Relaxed point defects in YHf2N3 (P-3m1)

Each is one defect in a periodic cell, named by the atoms that it adds and removes. Nearby atoms may have rearranged, and its site needn't be the most stable one. Unless it was free, the lattice is the bulk crystal's, which may come from another functional.

One interstitial H atom (HHf14N21Y7), relaxed in r2SCAN with the lattice free:
43
Lattice="0 0 -8.0997 -6.5411 -5.6648 0 -1.6353 8.4972 0" pbc="T T T"
N -3.281 -1.917 -6.611
N -4.912 0.908 -6.615
N -1.629 0.927 -6.611
N -3.259 3.746 -6.615
N -6.543 3.759 -6.615
N -1.627 6.571 -6.611
N -6.54 -1.916 -6.506
Hf -6.54 -3.809 -5.376
Hf -4.9 -0.969 -5.376
Hf -1.634 -0.972 -5.4
Hf -6.534 1.864 -5.392
Hf -3.274 1.864 -5.392
Hf -4.904 4.687 -5.392
Hf -1.638 4.695 -5.376
N -4.925 -2.846 -4.061
N -6.541 -0.053 -4.061
N -3.265 -0.024 -4.083
N -4.904 2.805 -4.084
N -1.611 2.816 -4.061
N -3.275 5.639 -4.083
N -1.632 8.464 -4.083
Hf -3.258 -1.913 -2.777
Hf -4.897 0.926 -2.775
Hf -1.637 0.906 -2.777
Hf -6.535 3.738 -2.775
Hf -3.28 3.75 -2.775
Hf -1.642 6.589 -2.777
Hf -6.54 -1.916 -2.68
N -6.539 -3.918 -1.597
N -1.634 -0.972 -1.558
N -4.806 -0.914 -1.597
N -6.538 1.846 -1.552
N -3.257 1.869 -1.552
N -4.918 4.699 -1.552
N -1.733 4.749 -1.597
H -6.54 -1.916 -0.751
Y -4.913 -2.856 -0.023
Y -6.539 -0.037 -0.023
Y -3.261 -0.021 -0.029
Y -4.904 2.805 -0.025
Y -1.626 2.81 -0.023
Y -3.279 5.64 -0.029
Y -1.632 8.459 -0.029
